Relaxed crystal structures

ZrO (C2/m), relaxed in r2SCAN:
{"group": "C2/m", "cell": {"a": 10.118, "b": 4.472, "c": 6.322, "beta": 107.28}, "sites": [["Zr", "2c", 0, 0, 0.5], ["Zr", "4i", 0.3395, 0, 0.1744], ["Zr", "4i", 0.3512, 0, 0.6753], ["O", "2b", 0, 0.5, 0], ["O", "4i", 0.1751, 0, 0.3454], ["O", "4i", 0.1752, 0, 0.8346]]}

CaZr4O4 (P2/m), relaxed in r2SCAN:
{"group": "P2/m", "cell": {"a": 5.601, "b": 3.265, "c": 8.4, "beta": 104.43}, "sites": [["Ca", "1a", 0, 0, 0], ["Zr", "2m", 0.7436, 0, 0.3209], ["Zr", "2n", 0.2683, 0.5, 0.3597], ["O", "2m", 0.3617, 0, 0.2125], ["O", "2n", 0.8988, 0.5, 0.1819]]}
